Relaxed structures from a DFT study of OH on an outer site of N in free-standing monolayer MoSi2N4

They can include metastable forms and reference structures, such as a clean host or a free molecule. Learned potentials proposed many of the starting structures, and made any amorphous part.

A slab (HMo36N143OSi72, charge +1, net moment 1 μB), relaxed in HSE06:
253
Lattice="17.2989 0 0 -8.6494 14.9813 0 0 0 23" pbc="T T F"
N 1.437 0.83 7.03
N 4.332 0.829 7.032
N 2.884 3.337 7.032
N 7.212 0.832 7.056
N 10.092 0.833 7.059
N 12.974 0.833 7.058
N 15.855 0.832 7.051
N 0.001 3.331 7.054
N 5.767 3.33 7.058
N 8.65 3.33 7.062
N 11.533 3.331 7.063
N 14.416 3.331 7.061
N -1.442 5.826 7.062
N 1.441 5.83 7.054
N 4.326 5.829 7.056
N 7.209 5.826 7.062
N 10.092 5.827 7.063
N 12.974 5.827 7.063
N -2.884 8.323 7.063
N -0.001 8.323 7.059
N 2.884 8.325 7.055
N 5.768 8.323 7.059
N 8.651 8.323 7.063
N 11.533 8.323 7.063
N -4.325 10.82 7.062
N -1.442 10.819 7.059
N 1.442 10.82 7.055
N 4.325 10.82 7.055
N 7.209 10.819 7.058
N 10.092 10.82 7.061
N -5.765 13.317 7.054
N -2.88 13.315 7.054
N 0.002 13.316 7.055
N 2.883 13.317 7.055
N 5.764 13.315 7.051
N 8.648 13.315 7.051
Si 0 1.664 7.534
Si 2.885 1.666 7.496
Si 5.768 1.663 7.541
Si 8.651 1.665 7.549
Si 11.533 1.666 7.55
Si 14.415 1.665 7.545
Si -1.44 4.162 7.548
Si 1.444 4.164 7.538
Si 4.325 4.164 7.541
Si 0 6.66 7.548
Si 2.884 6.662 7.543
Si 5.768 6.659 7.549
Si -1.442 9.155 7.55
Si 1.442 9.156 7.546
Si 4.325 9.156 7.546
Si 7.209 9.155 7.55
Si -5.765 11.653 7.548
Si -2.882 11.652 7.548
Si 0.001 11.652 7.546
Si 2.883 11.652 7.545
Si 5.765 11.651 7.544
Si 8.65 11.651 7.545
Si -7.209 14.15 7.534
Si -4.321 14.15 7.538
Si -1.438 14.148 7.543
Si 1.442 14.149 7.546
Si 4.323 14.149 7.544
Si 7.205 14.148 7.536
Si 7.208 4.162 7.55
Si 10.092 4.163 7.553
Si 12.974 4.163 7.552
Si -2.884 6.658 7.553
Si 8.651 6.658 7.553
Si 11.533 6.659 7.554
Si -4.325 9.155 7.553
Si 10.092 9.155 7.552
N 2.886 1.667 9.227
N -0.004 1.659 9.274
N 5.771 1.658 9.281
N 8.65 1.665 9.288
N 11.533 1.666 9.288
N 14.416 1.666 9.285
N -1.438 4.159 9.288
N 1.448 4.169 9.278
N 4.321 4.169 9.281
N 7.205 4.16 9.29
N 10.091 4.163 9.291
N 12.976 4.162 9.291
N -2.883 6.657 9.291
N 0 6.658 9.287
N 2.884 6.664 9.282
N 5.767 6.659 9.288
N 8.65 6.658 9.291
N 11.533 6.659 9.292
N -4.326 9.156 9.291
N -1.443 9.155 9.287
N 1.441 9.157 9.284
N 4.325 9.157 9.284
N 7.21 9.155 9.288
N 10.093 9.157 9.291
N -5.767 11.657 9.288
N -2.884 11.653 9.287
N 0.001 11.651 9.284
N 2.883 11.652 9.283
N 5.765 11.651 9.282
N 8.651 11.652 9.286
N -7.215 14.149 9.274
N -1.436 14.147 9.282
N 1.443 14.149 9.284
N 4.323 14.149 9.282
N 7.201 14.145 9.275
N -4.315 14.151 9.278
Mo 2.887 0.027 10.491
Mo 8.653 -0.001 10.514
Mo 11.533 -0.001 10.515
Mo 14.412 -0.001 10.51
Mo -1.44 2.493 10.512
Mo 1.467 2.487 10.491
Mo 4.305 2.485 10.499
Mo 7.207 2.492 10.515
Mo 10.092 2.497 10.518
Mo 12.974 2.497 10.518
Mo -2.879 4.992 10.521
Mo 0.007 4.994 10.515
Mo 2.884 5.003 10.509
Mo 5.762 4.996 10.516
Mo 8.647 4.992 10.521
Mo 11.533 4.994 10.522
Mo -4.324 7.491 10.522
Mo -1.441 7.491 10.517
Mo 1.442 7.494 10.513
Mo 4.325 7.494 10.514
Mo 7.209 7.492 10.518
Mo 10.091 7.491 10.522
Mo -5.766 9.992 10.521
Mo -2.883 9.988 10.517
Mo 0.001 9.988 10.515
Mo 2.883 9.989 10.514
Mo 5.766 9.988 10.515
Mo 8.649 9.988 10.518
Mo -7.211 12.488 10.512
Mo -4.321 12.49 10.515
Mo -1.439 12.483 10.513
Mo 1.443 12.484 10.514
Mo 4.323 12.484 10.513
Mo 7.205 12.482 10.51
Mo -2.875 14.978 10.509
Mo 8.64 14.976 10.495
N 2.883 1.665 11.623
N 0.026 1.644 11.728
N 5.753 1.654 11.739
N 8.649 1.663 11.744
N 11.534 1.663 11.748
N 14.42 1.661 11.745
N -1.429 4.154 11.75
N 1.459 4.152 11.74
N 4.308 4.155 11.739
N 7.2 4.157 11.748
N 0.002 6.658 11.743
N 2.883 6.662 11.741
N 5.765 6.659 11.744
N -1.441 9.156 11.747
N 1.442 9.156 11.745
N 4.324 9.157 11.745
N 7.207 9.157 11.748
N -5.767 11.667 11.75
N -2.883 11.655 11.743
N 0.001 11.652 11.745
N 2.883 11.652 11.745
N 5.766 11.653 11.744
N 8.648 11.658 11.745
N -1.438 14.147 11.741
N 1.443 14.148 11.745
N 4.325 14.148 11.744
N 7.206 14.148 11.735
N -7.213 14.182 11.728
N -4.324 14.17 11.74
N 10.09 4.16 11.751
N 12.977 4.16 11.752
N -2.88 6.657 11.751
N 8.648 6.658 11.751
N 11.533 6.659 11.753
N -4.324 9.159 11.751
N 10.091 9.159 11.752
Si -0.035 1.687 13.42
Si -7.206 14.108 13.42
Si 5.75 1.668 13.465
Si 8.644 1.664 13.48
Si 11.53 1.665 13.484
Si 14.41 1.666 13.479
Si 1.455 4.148 13.466
Si 4.32 4.145 13.465
Si -1.441 4.162 13.484
Si 7.205 4.16 13.484
Si 10.089 4.161 13.487
Si 12.973 4.162 13.487
Si -2.882 6.658 13.487
Si 0.003 6.656 13.478
Si 2.883 6.655 13.477
Si 5.763 6.654 13.48
Si 8.648 6.657 13.487
Si 11.532 6.658 13.489
Si -4.325 9.156 13.487
Si -1.441 9.156 13.483
Si 1.441 9.154 13.481
Si 4.323 9.153 13.481
Si 7.206 9.153 13.484
Si 10.091 9.154 13.487
Si 5.763 11.65 13.479
Si 8.648 11.647 13.479
Si -5.766 11.653 13.484
Si -2.884 11.656 13.478
Si -0.001 11.653 13.481
Si 2.881 11.651 13.481
Si 1.439 14.149 13.481
Si 4.321 14.148 13.479
Si 7.201 14.145 13.464
Si -4.329 14.167 13.466
Si -1.445 14.151 13.477
O 1.41 0.814 13.961
N 4.324 0.829 14.038
N 7.194 0.836 13.963
N 10.087 0.833 13.974
N 12.977 0.831 13.975
N 15.875 0.832 13.964
N 0.018 3.306 13.976
N 2.88 3.33 14.038
N 5.756 3.323 13.975
N 8.645 3.328 13.976
N 11.533 3.328 13.979
N 14.422 3.326 13.978
N -1.436 5.82 13.977
N 1.443 5.813 13.963
N 4.321 5.813 13.962
N 7.204 5.823 13.976
N 10.09 5.826 13.98
N 12.976 5.825 13.981
N -2.883 8.323 13.978
N 0 8.319 13.973
N 2.882 8.318 13.973
N 5.764 8.319 13.974
N 8.649 8.324 13.979
N 11.533 8.325 13.981
N -4.327 10.828 13.977
N -1.445 10.822 13.973
N 1.44 10.819 13.974
N 4.324 10.819 13.974
N 7.208 10.823 13.975
N 10.091 10.827 13.978
N -5.777 13.343 13.976
N -2.894 13.324 13.963
N -0.005 13.318 13.973
N 2.882 13.317 13.974
N 5.769 13.319 13.971
N 8.658 13.333 13.964
Si 2.922 1.687 14.536
H 2.668 1.54 15.97

A slab (HMo36N143OSi72), relaxed in HSE06:
253
Lattice="17.2989 0 0 -8.6494 14.9813 0 0 0 23" pbc="T T F"
N 1.439 0.831 7.076
N 4.33 0.83 7.08
N 7.21 0.833 7.098
N 10.091 0.833 7.1
N 12.973 0.833 7.098
N 15.855 0.832 7.09
N 0 3.331 7.094
N 2.884 3.335 7.08
N 5.767 3.33 7.099
N 8.65 3.33 7.102
N 11.533 3.33 7.103
N 14.415 3.33 7.1
N -1.442 5.827 7.101
N 1.441 5.829 7.095
N 4.326 5.828 7.098
N 7.209 5.826 7.102
N 10.092 5.827 7.104
N 12.974 5.826 7.104
N -2.884 8.323 7.103
N -0.001 8.323 7.1
N 2.883 8.324 7.098
N 5.767 8.323 7.1
N 8.65 8.323 7.103
N 11.533 8.323 7.104
N -4.324 10.819 7.101
N -1.442 10.819 7.1
N 1.441 10.82 7.098
N 4.324 10.819 7.097
N 7.208 10.819 7.099
N 10.092 10.819 7.1
N -5.765 13.316 7.094
N -2.881 13.315 7.095
N 0.001 13.316 7.098
N 2.882 13.317 7.097
N 5.764 13.315 7.093
N 8.648 13.315 7.09
Si 0.001 1.664 7.586
Si 2.885 1.666 7.562
Si 5.766 1.664 7.596
Si 8.649 1.665 7.597
Si 11.532 1.665 7.597
Si 14.416 1.665 7.592
Si -1.44 4.162 7.595
Si 1.444 4.162 7.592
Si 4.324 4.162 7.596
Si 7.207 4.161 7.599
Si 10.091 4.162 7.6
Si 12.975 4.162 7.599
Si -2.883 6.658 7.6
Si 0.001 6.658 7.596
Si 2.884 6.659 7.594
Si 5.766 6.658 7.597
Si 8.649 6.658 7.6
Si 11.533 6.659 7.601
Si -4.325 9.156 7.6
Si -1.441 9.155 7.597
Si 1.442 9.155 7.595
Si 4.325 9.155 7.595
Si 7.208 9.155 7.597
Si 10.091 9.156 7.599
Si -5.766 11.654 7.595
Si -2.883 11.653 7.596
Si 0 11.652 7.595
Si 2.883 11.652 7.594
Si 5.765 11.652 7.592
Si 8.65 11.653 7.592
Si -1.441 14.15 7.594
Si 1.441 14.149 7.595
Si 4.324 14.149 7.592
Si 7.207 14.149 7.584
Si -7.207 14.15 7.586
Si -4.323 14.151 7.592
N 0.001 1.661 9.318
N 2.886 1.666 9.29
N 5.764 1.661 9.329
N 8.648 1.666 9.332
N 11.533 1.666 9.332
N 14.416 1.666 9.328
N -1.441 4.161 9.331
N 1.448 4.164 9.324
N 4.32 4.161 9.329
N 7.207 4.161 9.333
N 10.091 4.162 9.335
N 12.976 4.162 9.335
N -2.883 6.657 9.335
N 0 6.657 9.331
N 2.884 6.66 9.328
N 5.767 6.657 9.332
N 8.65 6.658 9.335
N 11.533 6.659 9.336
N -4.326 9.156 9.335
N -1.442 9.155 9.332
N 1.442 9.156 9.33
N 4.325 9.155 9.33
N 7.209 9.155 9.332
N 10.092 9.156 9.335
N -5.767 11.653 9.331
N -2.884 11.654 9.331
N 0 11.652 9.33
N 2.883 11.652 9.329
N 5.765 11.651 9.328
N 8.651 11.652 9.328
N -1.44 14.149 9.328
N 1.442 14.149 9.33
N 4.323 14.149 9.328
N 7.204 14.147 9.319
N -7.21 14.152 9.318
N -4.319 14.154 9.324
Mo 2.885 0.032 10.545
Mo 17.296 -0.001 10.54
Mo 1.47 2.483 10.544
Mo 5.767 0.001 10.558
Mo 8.649 0 10.561
Mo 11.532 0 10.561
Mo 14.415 0 10.556
Mo -1.438 2.497 10.557
Mo 4.299 2.482 10.556
Mo 7.203 2.497 10.562
Mo 10.09 2.497 10.564
Mo 12.975 2.496 10.563
Mo -2.88 4.993 10.566
Mo 0.004 4.99 10.56
Mo 2.884 4.994 10.558
Mo 5.764 4.99 10.562
Mo 8.648 4.993 10.566
Mo 11.533 4.994 10.566
Mo -4.324 7.491 10.566
Mo -1.44 7.49 10.563
Mo 1.442 7.49 10.56
Mo 4.325 7.49 10.561
Mo 7.207 7.49 10.564
Mo 10.091 7.491 10.566
Mo -5.766 9.991 10.566
Mo -2.883 9.989 10.563
Mo 0 9.988 10.561
Mo 2.883 9.988 10.561
Mo 5.766 9.987 10.561
Mo 8.649 9.989 10.563
Mo -7.206 12.488 10.557
Mo -4.326 12.49 10.56
Mo -1.442 12.485 10.56
Mo 1.441 12.485 10.561
Mo 4.324 12.484 10.559
Mo 7.207 12.484 10.556
N 2.874 1.66 11.745
N 0.026 1.649 11.777
N 5.75 1.658 11.793
N 8.648 1.664 11.793
N 11.534 1.663 11.794
N 14.42 1.662 11.792
N 1.456 4.148 11.792
N -1.433 4.156 11.796
N 4.311 4.151 11.793
N 7.204 4.159 11.796
N 10.091 4.161 11.797
N 12.977 4.16 11.797
N -2.88 6.658 11.797
N 0.001 6.656 11.791
N 2.883 6.659 11.79
N 5.765 6.657 11.793
N 8.649 6.659 11.797
N 11.533 6.659 11.798
N -4.324 9.158 11.797
N -1.441 9.156 11.793
N 1.442 9.155 11.792
N 4.325 9.156 11.792
N 7.207 9.157 11.794
N 10.091 9.159 11.797
N -5.767 11.663 11.796
N -2.884 11.655 11.791
N 0 11.653 11.792
N 2.883 11.652 11.791
N 5.767 11.653 11.79
N 8.649 11.658 11.792
N -1.441 14.149 11.79
N 1.442 14.149 11.792
N 4.326 14.149 11.79
N 7.209 14.15 11.782
N -7.209 14.18 11.777
N -4.33 14.168 11.792
Si -0.039 1.686 13.462
Si 5.756 1.668 13.512
Si 8.646 1.664 13.525
Si 11.53 1.664 13.527
Si 14.41 1.665 13.522
Si -1.439 4.161 13.527
Si 1.456 4.153 13.511
Si 4.322 4.151 13.512
Si 7.205 4.16 13.529
Si 10.089 4.161 13.53
Si 12.974 4.162 13.529
Si -2.881 6.658 13.53
Si 0.004 6.657 13.523
Si 2.884 6.655 13.524
Si 5.764 6.655 13.525
Si 8.648 6.657 13.53
Si 11.533 6.659 13.531
Si -4.324 9.157 13.53
Si -1.441 9.156 13.527
Si 1.442 9.154 13.526
Si 4.324 9.153 13.526
Si 7.206 9.153 13.527
Si 10.091 9.156 13.53
Si 8.647 11.647 13.522
Si -5.766 11.655 13.527
Si -2.883 11.657 13.523
Si -0.001 11.653 13.525
Si 2.881 11.651 13.525
Si 5.764 11.65 13.523
Si -7.209 14.104 13.462
Si 1.439 14.149 13.526
Si 4.322 14.148 13.523
Si 7.201 14.145 13.508
Si -4.325 14.166 13.511
Si -1.444 14.152 13.524
O 1.388 0.801 14.001
N 7.202 0.835 14.018
N 10.09 0.832 14.025
N 12.976 0.831 14.026
N 15.87 0.831 14.016
N 0.016 3.307 14.026
N 5.76 3.325 14.028
N 8.648 3.328 14.027
N 11.534 3.328 14.028
N 14.421 3.326 14.028
N -1.437 5.821 14.028
N 1.441 5.818 14.017
N 4.324 5.82 14.018
N 7.206 5.825 14.027
N 10.091 5.826 14.029
N 12.976 5.825 14.029
N -2.883 8.323 14.027
N 0 8.321 14.024
N 2.883 8.321 14.024
N 5.766 8.322 14.025
N 8.649 8.324 14.028
N 11.533 8.325 14.029
N -4.327 10.827 14.028
N -1.443 10.821 14.024
N 1.441 10.82 14.024
N 4.324 10.82 14.023
N 7.207 10.822 14.026
N 10.091 10.826 14.028
N -5.778 13.342 14.026
N -2.89 13.32 14.017
N -0.002 13.318 14.024
N 2.883 13.317 14.023
N 5.768 13.318 14.021
N 8.655 13.329 14.016
N 4.349 0.818 14.094
N 2.883 3.357 14.094
Si 2.919 1.685 14.484
H 2.662 1.537 15.924

A slab (HMo36N143OSi72), relaxed in HSE06:
253
Lattice="17.2989 0 0 -8.6494 14.9813 0 0 0 23" pbc="T T F"
N 10.088 0.832 7.338
N 12.973 0.832 7.335
N 15.86 0.834 7.341
N 0.002 3.329 7.347
N 8.649 3.329 7.338
N 11.533 3.329 7.336
N 14.416 3.33 7.336
N -1.442 5.826 7.339
N 1.442 5.821 7.349
N 7.207 5.825 7.338
N 10.091 5.826 7.336
N 12.974 5.826 7.337
N -2.884 8.323 7.338
N -0.001 8.321 7.34
N 2.882 8.319 7.341
N 5.765 8.321 7.338
N 8.649 8.323 7.336
N 11.533 8.323 7.337
N -4.325 10.82 7.339
N -1.444 10.82 7.34
N 1.439 10.819 7.339
N 4.322 10.818 7.337
N 7.207 10.82 7.335
N 10.091 10.82 7.336
N -5.766 13.319 7.348
N -2.888 13.32 7.349
N -0.004 13.318 7.341
N 2.88 13.316 7.337
N 5.765 13.316 7.334
N 8.652 13.319 7.341
N 1.446 0.835 7.359
N 4.32 0.835 7.365
N 7.201 0.835 7.351
N 2.883 3.324 7.365
N 5.764 3.328 7.353
N 4.324 5.819 7.351
Si 0.002 1.666 7.847
Si 8.647 1.666 7.838
Si 11.531 1.664 7.832
Si 14.415 1.665 7.831
Si -1.441 4.161 7.835
Si 7.207 4.161 7.838
Si 10.091 4.162 7.833
Si 12.974 4.162 7.833
Si -2.883 6.658 7.835
Si 0 6.656 7.838
Si 2.883 6.655 7.843
Si 5.766 6.656 7.838
Si 8.649 6.658 7.833
Si 11.533 6.659 7.833
Si -4.325 9.156 7.835
Si -1.442 9.155 7.835
Si 1.441 9.153 7.837
Si 4.323 9.153 7.835
Si 7.207 9.154 7.832
Si 10.091 9.155 7.833
Si -5.766 11.653 7.835
Si -2.885 11.654 7.839
Si -0.002 11.652 7.837
Si 2.881 11.651 7.835
Si 5.764 11.651 7.832
Si 8.649 11.652 7.831
Si 1.439 14.149 7.835
Si 4.323 14.148 7.831
Si 7.207 14.149 7.83
Si -7.206 14.151 7.847
Si -1.445 14.151 7.843
Si 2.883 1.665 7.874
Si 5.762 1.666 7.859
Si 1.442 4.158 7.855
Si 4.324 4.157 7.859
Si -4.328 14.152 7.856
N 0.006 1.665 9.58
N 2.883 1.665 9.617
N 5.753 1.667 9.593
N 8.649 1.666 9.571
N 11.531 1.665 9.566
N 14.413 1.665 9.566
N 4.32 4.149 9.593
N -1.442 4.162 9.57
N 1.447 4.152 9.589
N 7.209 4.162 9.571
N 10.093 4.163 9.568
N 12.975 4.163 9.568
N -2.883 6.658 9.57
N 0 6.657 9.572
N 2.883 6.656 9.576
N 5.767 6.657 9.571
N 8.651 6.659 9.568
N 11.534 6.66 9.568
N -4.325 9.156 9.57
N -1.442 9.155 9.57
N 1.441 9.154 9.571
N 4.323 9.154 9.57
N 7.207 9.154 9.567
N 10.092 9.156 9.568
N 8.648 11.649 9.566
N -5.766 11.652 9.57
N -2.885 11.654 9.572
N -0.002 11.652 9.571
N 2.881 11.651 9.569
N 5.763 11.65 9.566
N 1.439 14.149 9.57
N 4.321 14.148 9.566
N 7.202 14.146 9.564
N -7.204 14.154 9.58
N -4.33 14.159 9.589
N -1.444 14.15 9.576
Mo 2.881 0.014 10.844
Mo 5.768 0 10.813
Mo 8.649 0.001 10.804
Mo 11.53 0 10.799
Mo 14.41 -0.001 10.796
Mo 1.453 2.489 10.844
Mo 7.209 2.5 10.804
Mo 10.092 2.499 10.798
Mo 12.972 2.498 10.797
Mo 15.852 2.499 10.796
Mo -2.883 4.994 10.801
Mo 0 4.992 10.804
Mo 2.884 4.996 10.812
Mo 5.77 4.993 10.804
Mo 8.652 4.995 10.8
Mo 11.534 4.995 10.799
Mo -4.324 7.491 10.801
Mo -1.442 7.491 10.801
Mo 1.441 7.49 10.804
Mo 4.325 7.49 10.803
Mo 7.21 7.491 10.798
Mo 10.093 7.491 10.799
Mo -5.766 9.988 10.801
Mo -2.883 9.988 10.801
Mo -0.001 9.987 10.802
Mo 2.882 9.987 10.801
Mo 5.765 9.986 10.799
Mo 8.649 9.985 10.797
Mo -4.327 12.485 10.804
Mo -1.442 12.485 10.804
Mo 1.44 12.484 10.801
Mo 4.322 12.483 10.799
Mo 7.204 12.481 10.796
Mo 10.09 12.479 10.796
Mo 8.639 14.976 10.791
Mo 4.31 2.488 10.858
N -0.018 1.653 12.017
N 5.786 1.666 12.039
N 8.655 1.668 12.031
N 11.532 1.666 12.029
N 14.409 1.664 12.028
N -1.442 4.159 12.035
N 1.436 4.171 12.039
N 4.335 4.178 12.039
N 7.215 4.165 12.033
N 10.094 4.164 12.03
N 12.975 4.162 12.03
N -2.882 6.658 12.032
N -0.003 6.659 12.032
N 2.884 6.663 12.039
N 5.772 6.662 12.031
N 8.653 6.66 12.03
N 11.534 6.659 12.031
N -4.324 9.156 12.032
N -1.443 9.155 12.031
N 1.441 9.156 12.033
N 4.325 9.156 12.033
N 7.209 9.155 12.029
N 10.091 9.156 12.03
N -2.884 11.649 12.032
N 8.645 11.647 12.028
N -5.769 11.654 12.035
N 0 11.651 12.033
N 2.882 11.652 12.032
N 5.764 11.65 12.03
N -7.227 14.139 12.018
N -4.319 14.14 12.04
N -1.438 14.147 12.039
N 1.442 14.149 12.033
N 4.322 14.148 12.03
N 7.2 14.145 12.028
N 2.859 1.651 12.177
Si -0.083 1.67 13.709
Si -7.245 14.075 13.709
Si 5.801 1.667 13.763
Si 8.663 1.667 13.766
Si 11.529 1.666 13.763
Si 14.391 1.664 13.761
Si -1.439 4.159 13.768
Si 1.455 4.178 13.764
Si 4.344 4.19 13.763
Si 7.216 4.166 13.768
Si 10.095 4.165 13.764
Si 12.974 4.164 13.764
Si -2.882 6.658 13.766
Si -0.001 6.664 13.766
Si 2.886 6.663 13.774
Si 5.775 6.669 13.766
Si 8.654 6.66 13.764
Si 11.535 6.66 13.765
Si -4.325 9.157 13.766
Si -1.442 9.155 13.765
Si 1.44 9.156 13.768
Si 4.323 9.155 13.767
Si 7.207 9.152 13.763
Si 10.093 9.155 13.764
Si -2.879 11.649 13.766
Si 2.879 11.65 13.766
Si 5.758 11.645 13.763
Si 8.637 11.631 13.761
Si -5.767 11.656 13.768
Si 0 11.651 13.768
Si -1.436 14.149 13.774
Si 1.44 14.148 13.767
Si 4.314 14.145 13.763
Si 7.185 14.136 13.757
Si -4.304 14.153 13.764
O 1.258 0.727 14.146
Si 2.929 1.691 14.216
N 4.426 0.797 14.272
N 7.237 0.832 14.267
N 10.098 0.831 14.264
N 12.964 0.828 14.263
N 15.828 0.822 14.261
N 0.013 3.302 14.258
N 5.777 3.336 14.262
N 8.658 3.332 14.263
N 11.536 3.33 14.261
N 14.416 3.326 14.263
N 2.903 3.434 14.272
N -1.439 5.821 14.265
N 1.435 5.84 14.267
N 7.215 5.832 14.263
N 10.095 5.829 14.262
N 12.976 5.826 14.263
N 4.339 5.852 14.267
N -2.884 8.323 14.263
N -0.003 8.326 14.264
N 2.882 8.328 14.268
N 5.769 8.33 14.264
N 8.651 8.326 14.261
N 11.534 8.324 14.263
N -4.328 10.824 14.265
N -1.441 10.816 14.264
N 1.44 10.819 14.265
N 4.32 10.819 14.264
N 7.199 10.814 14.263
N 10.089 10.822 14.263
N -5.783 13.342 14.258
N -2.875 13.304 14.267
N 0.004 13.313 14.268
N 2.879 13.313 14.264
N 5.754 13.31 14.263
N 8.626 13.297 14.261
H 2.631 1.518 15.666
